Relaxed crystal structures

Ag5PSe4Cl2 (Amm2), relaxed in r2SCAN+rVV10:
{"group": "Amm2", "cell": {"a": 7.665, "b": 11.701, "c": 6.152}, "sites": [["Ag", "2a", 0, 0, 0], ["Ag", "8f", 0.2691, 0.2025, 0.4695], ["P", "2b", 0.5, 0, 0.0749], ["Se", "4c", 0.2598, 0, 0.2783], ["Se", "4e", 0.5, 0.1496, 0.8467], ["Cl", "4d", 0, 0.1703, 0.7243]]}

Ag5PS4Cl2 (Amm2), relaxed in r2SCAN+rVV10:
{"group": "Amm2", "cell": {"a": 7.385, "b": 11.204, "c": 6.104}, "sites": [["Ag", "2a", 0, 0, 0], ["Ag", "8f", 0.2807, 0.1957, 0.4531], ["P", "2b", 0.5, 0, 0.0518], ["S", "4c", 0.2716, 0, 0.2476], ["S", "4e", 0.5, 0.1457, 0.8446], ["Cl", "4d", 0, 0.1698, 0.705]]}

Cs2AgPS4 (C2), relaxed in r2SCAN+rVV10:
{"group": "C2", "cell": {"a": 7.167, "b": 11.858, "c": 6.286, "beta": 114.23}, "sites": [["Cs", "2a", 0, 0.36, 0], ["Cs", "2b", 0, 0.6529, 0.5], ["Ag", "2b", 0, 0.0514, 0.5], ["P", "2a", 0, -0.0031, 0], ["S", "4c", 0.1917, 0.1006, 0.9132], ["S", "4c", 0.1672, 0.9019, 0.2858]]}

Cs2NaPS4 (C2), relaxed in r2SCAN+rVV10:
{"group": "C2", "cell": {"a": 7.324, "b": 11.891, "c": 6.433, "beta": 114.76}, "sites": [["Cs", "2a", 0, 0.36, 0], ["Cs", "2b", 0, 0.6499, 0.5], ["Na", "2b", 0, 0.0189, 0.5], ["P", "2a", 0, -0.0014, 0], ["S", "4c", 0.1884, 0.1009, 0.9196], ["S", "4c", 0.1704, 0.8992, 0.2749]]}

Cs2CuPSe4 (C2), relaxed in r2SCAN+rVV10:
{"group": "C2", "cell": {"a": 7.324, "b": 12.258, "c": 6.208, "beta": 115.28}, "sites": [["Cs", "2a", 0, 0.36, 0], ["Cs", "2b", 0, 0.6413, 0.5], ["Cu", "2b", 0, -0.006, 0.5], ["P", "2a", 0, -0.0053, 0], ["Se", "4c", 0.1765, 0.1009, 0.8682], ["Se", "4c", 0.1834, 0.8915, 0.3133]]}

Cs2AgPSe4 (C2), relaxed in r2SCAN+rVV10:
{"group": "C2", "cell": {"a": 7.372, "b": 12.158, "c": 6.649, "beta": 116.96}, "sites": [["Cs", "2a", 0, 0.36, 0], ["Cs", "2b", 0, 0.6429, 0.5], ["Ag", "2b", 0, -0.0048, 0.5], ["P", "2a", 0, -0.007, 0], ["Se", "4c", 0.1842, 0.1021, 0.8952], ["Se", "4c", 0.1894, 0.8875, 0.2945]]}

CsAu2PS4 (I222), relaxed in r2SCAN+rVV10:
{"group": "I222", "cell": {"a": 8.751, "b": 8.071, "c": 6.07}, "sites": [["Cs", "2b", 0.5, 0, 0], ["Au", "4f", 0.1676, 0, 0.5], ["P", "2a", 0, 0, 0], ["S", "8k", 0.1385, 0.1569, 0.1827]]}

CsAu2PS4 (C2), relaxed in r2SCAN+rVV10:
{"group": "C2", "cell": {"a": 10.938, "b": 6.081, "c": 7.681, "beta": 127.08}, "sites": [["Cs", "2b", 0, 0.624, 0.5], ["Au", "4c", 0.1569, 0.4766, 0.2], ["P", "2a", 0, -0.0235, 0], ["S", "4c", 0.0829, 0.1572, 0.2802], ["S", "4c", 0.1808, 0.7944, 0.0558]]}

CsAg2PS4 (C2), relaxed in r2SCAN+rVV10:
{"group": "C2", "cell": {"a": 10.423, "b": 6.469, "c": 7.189, "beta": 125.16}, "sites": [["Cs", "2a", 0, 0, 0], ["Ag", "4c", 0.1746, 0.1101, 0.6568], ["P", "2b", 0, 0.5825, 0.5], ["S", "4c", 0.0976, 0.4053, 0.789], ["S", "4c", 0.1722, 0.7622, 0.5237]]}

CsAg2PS4 (I-42m), relaxed in r2SCAN+rVV10:
{"group": "I-42m", "cell": {"a": 6.713, "c": 8.469}, "sites": [["Cs", "2a", 0, 0, 0], ["Ag", "4d", 0, 0.5, 0.25], ["P", "2b", 0, 0, 0.5], ["S", "8i", 0.1776, 0.1776, 0.3616]]}

CsAg2PS4 (C2), relaxed in PBEsol:
{"group": "C2", "cell": {"a": 10.665, "b": 6.403, "c": 7.748, "beta": 126.88}, "sites": [["Cs", "2a", 0, 0, 0], ["Ag", "4c", 0.1709, 0.0574, 0.612], ["P", "2b", 0, 0.5208, 0.5], ["S", "4c", 0.1175, 0.3367, 0.7721], ["S", "4c", 0.1527, 0.7077, 0.4867]]}

CsAg2PS4 (Ama2), relaxed in r2SCAN+rVV10:
{"group": "Ama2", "cell": {"a": 10.635, "b": 10.716, "c": 6.89}, "sites": [["Cs", "4a", 0, 0, 0], ["Ag", "8c", 0.1066, 0.1634, 0.4522], ["P", "4b", 0.25, 0.3171, -0.0314], ["S", "4b", 0.25, 0.4854, 0.8229], ["S", "4b", 0.25, 0.1737, 0.7732], ["S", "8c", 0.0937, 0.306, 0.1447]]}

CsAg2PS4 (C2/c), relaxed in r2SCAN+rVV10:
{"group": "C2/c", "cell": {"a": 10.386, "b": 6.485, "c": 14.461, "beta": 124.54}, "sites": [["Cs", "4a", 0, 0, 0], ["Ag", "8f", 0.1737, 0.1153, 0.3255], ["P", "4e", 0, 0.5861, 0.25], ["S", "8f", 0.0947, 0.4075, 0.392], ["S", "8f", 0.1727, 0.7658, 0.2623]]}
